Relaxed crystal structures

HgCd7Te8 (F-43m), relaxed in HSE06+D3:
{"group": "F-43m", "cell": {"a": 12.889}, "sites": [["Hg", "4a", 0, 0, 0], ["Cd", "4b", 0.5, 0.5, 0.5], ["Cd", "24g", 0.0002, 0.25, 0.25], ["Te", "16e", 0.375, 0.375, 0.375], ["Te", "16e", 0.8748, 0.8748, 0.8748]]}

Ba3SrTe4 (Pm-3m), relaxed in HSE06+D3:
{"group": "Pm-3m", "cell": {"a": 6.831}, "sites": [["Sr", "1a", 0, 0, 0], ["Ba", "3c", 0, 0.5, 0.5], ["Te", "1b", 0.5, 0.5, 0.5], ["Te", "3d", 0.5, 0, 0]]}

Rb11SbTe4 (I4/m), relaxed in HSE06+D3:
{"group": "I4/m", "cell": {"a": 13.101, "c": 8.475}, "sites": [["Sb", "2a", 0, 0, 0], ["Te", "8h", 0.4189, 0.2125, 0], ["Rb", "16i", 0.2067, 0.1115, 0.2264], ["Rb", "4d", 0, 0.5, 0.25], ["Rb", "2b", 0, 0, 0.5]]}

Rb8PtTe3 (Pm-3m), relaxed in HSE06+D3:
{"group": "Pm-3m", "cell": {"a": 8.17}, "sites": [["Pt", "1a", 0, 0, 0], ["Te", "3c", 0, 0.5, 0.5], ["Rb", "8g", 0.2425, 0.2425, 0.2425]]}

CsNaTe (P4/nmm), relaxed in HSEsol:
{"group": "P4/nmm", "origin": 2, "cell": {"a": 5.253, "c": 8.494}, "sites": [["Na", "2a", 0.75, 0.25, 0], ["Te", "2c", 0.25, 0.25, 0.2021], ["Cs", "2c", 0.25, 0.25, 0.6565]]}

Cs4Na3CaSbTe3 (C2/m), relaxed in HSE06+D3:
{"group": "C2/m", "cell": {"a": 14.655, "b": 14.665, "c": 8.496, "beta": 90.06}, "sites": [["Ca", "4g", 0, 0.1239, 0], ["Na", "4g", 0, 0.3799, 0], ["Na", "8j", 0.251, 0.121, -0.0006], ["Sb", "4i", 0.1229, 0, 0.2], ["Te", "4i", 0.6225, 0, 0.2067], ["Te", "8j", 0.3774, 0.2491, 0.1974], ["Cs", "4i", 0.129, 0, 0.6412], ["Cs", "4i", 0.6269, 0, 0.6529], ["Cs", "8j", 0.3715, 0.2488, 0.6471]]}

Cs4Na3SrSbTe3 (C2/m), relaxed in HSE06+D3:
{"group": "C2/m", "cell": {"a": 14.811, "b": 14.84, "c": 8.547, "beta": 90.19}, "sites": [["Sr", "4g", 0, 0.1271, 0], ["Na", "4g", 0, 0.3815, 0], ["Na", "8j", 0.252, 0.1204, 0.0005], ["Sb", "4i", 0.128, 0, 0.207], ["Te", "4i", 0.6228, 0, 0.2046], ["Te", "8j", 0.3738, 0.2453, 0.2026], ["Cs", "4i", 0.1301, 0, 0.6419], ["Cs", "4i", 0.6254, 0, 0.6504], ["Cs", "8j", 0.3715, 0.2471, 0.6469]]}

Cs4Na3CaAsTe3 (C2/m), relaxed in HSE06+D3:
{"group": "C2/m", "cell": {"a": 14.482, "b": 14.526, "c": 8.334, "beta": 90.15}, "sites": [["Ca", "4g", 0, 0.1179, 0], ["Na", "4g", 0, 0.379, 0], ["Na", "8j", 0.246, 0.117, 0.0041], ["As", "4i", 0.1183, 0, 0.1887], ["Te", "4i", 0.6242, 0, 0.2083], ["Te", "8j", 0.3766, 0.2503, 0.1983], ["Cs", "4i", 0.1251, 0, 0.6249], ["Cs", "4i", 0.6317, 0, 0.6561], ["Cs", "8j", 0.3719, 0.2526, 0.6529]]}

Cs4Na3CaBiTe3 (C2/m), relaxed in HSE06+D3:
{"group": "C2/m", "cell": {"a": 14.709, "b": 14.707, "c": 8.535, "beta": 90.02}, "sites": [["Ca", "4g", 0, 0.1252, 0], ["Na", "4g", 0, 0.38, 0], ["Na", "8j", 0.252, 0.122, -0.0016], ["Bi", "4i", 0.1241, 0, 0.2052], ["Te", "4i", 0.622, 0, 0.2059], ["Te", "8j", 0.3775, 0.2488, 0.1972], ["Cs", "4i", 0.1308, 0, 0.6458], ["Cs", "4i", 0.6253, 0, 0.6524], ["Cs", "8j", 0.3717, 0.2472, 0.6457]]}

Cs4Li3MgBiTe3 (C2/m), relaxed in HSE06+D3:
{"group": "C2/m", "cell": {"a": 13.843, "b": 13.843, "c": 8.269, "beta": 90.08}, "sites": [["Mg", "4g", 0, 0.1203, 0], ["Li", "4g", 0, 0.3783, 0], ["Li", "8j", 0.2502, 0.1218, -0.0007], ["Bi", "4i", 0.1257, 0, 0.1896], ["Te", "4i", 0.6232, 0, 0.1741], ["Te", "8j", 0.3764, 0.2486, 0.1726], ["Cs", "4i", 0.1304, 0, 0.6506], ["Cs", "4i", 0.6226, 0, 0.6521], ["Cs", "8j", 0.3732, 0.2469, 0.6499]]}

Cs4Li3MgSbTe3 (C2/m), relaxed in HSE06+D3:
{"group": "C2/m", "cell": {"a": 13.776, "b": 13.782, "c": 8.235, "beta": 90.1}, "sites": [["Mg", "4g", 0, 0.1186, 0], ["Li", "4g", 0, 0.3783, 0], ["Li", "8j", 0.2486, 0.1201, 0.0002], ["Sb", "4i", 0.1246, 0, 0.1842], ["Te", "4i", 0.6235, 0, 0.1752], ["Te", "8j", 0.3765, 0.2491, 0.1727], ["Cs", "4i", 0.1286, 0, 0.646], ["Cs", "4i", 0.6246, 0, 0.652], ["Cs", "8j", 0.373, 0.2486, 0.6504]]}

Cs4Li3MgAsTe3 (C2/m), relaxed in HSE06+D3:
{"group": "C2/m", "cell": {"a": 13.568, "b": 13.604, "c": 8.11, "beta": 90.13}, "sites": [["Mg", "4g", 0, 0.1116, 0], ["Li", "4g", 0, 0.3781, 0], ["Li", "8j", 0.2412, 0.1141, 0.0038], ["As", "4i", 0.12, 0, 0.1733], ["Te", "4i", 0.6253, 0, 0.1785], ["Te", "8j", 0.376, 0.2504, 0.1724], ["Cs", "4i", 0.1236, 0, 0.6334], ["Cs", "4i", 0.631, 0, 0.6544], ["Cs", "8j", 0.3731, 0.254, 0.6539]]}

Cs4Li3MgSbTe3 (P4/nmm), relaxed in HSE06+D3:
{"group": "P4/nmm", "origin": 2, "cell": {"a": 4.867, "c": 32.816}, "sites": [["Mg", "2a", 0.75, 0.25, 0], ["Li", "2b", 0.75, 0.25, 0.5], ["Li", "4f", 0.75, 0.25, 0.254], ["Sb", "2c", 0.25, 0.25, 0.0477], ["Te", "2c", 0.25, 0.25, 0.2969], ["Te", "2c", 0.25, 0.25, 0.5429], ["Te", "2c", 0.25, 0.25, 0.7888], ["Cs", "2c", 0.25, 0.25, 0.1687], ["Cs", "2c", 0.25, 0.25, 0.4149], ["Cs", "2c", 0.25, 0.25, 0.6608], ["Cs", "2c", 0.25, 0.25, 0.9061]]}

Cs4Li3MgSbTe3 (P21/m), relaxed in HSE06+D3:
{"group": "P2_1/m", "cell": {"a": 19.468, "b": 4.858, "c": 8.245, "beta": 90.12}, "sites": [["Mg", "2e", 0.939, 0.25, -0.0024], ["Li", "2e", 0.1871, 0.25, 0.0046], ["Li", "2e", 0.4376, 0.25, 0.0006], ["Li", "2e", 0.6864, 0.25, -0.004], ["Sb", "2e", 0.0628, 0.25, 0.1835], ["Te", "2e", 0.3137, 0.25, 0.1748], ["Te", "2e", 0.5628, 0.25, 0.1736], ["Te", "2e", 0.8109, 0.25, 0.1735], ["Cs", "2e", 0.0647, 0.25, 0.6438], ["Cs", "2e", 0.313, 0.25, 0.6548], ["Cs", "2e", 0.5617, 0.25, 0.6535], ["Cs", "2e", 0.8102, 0.25, 0.6472]]}
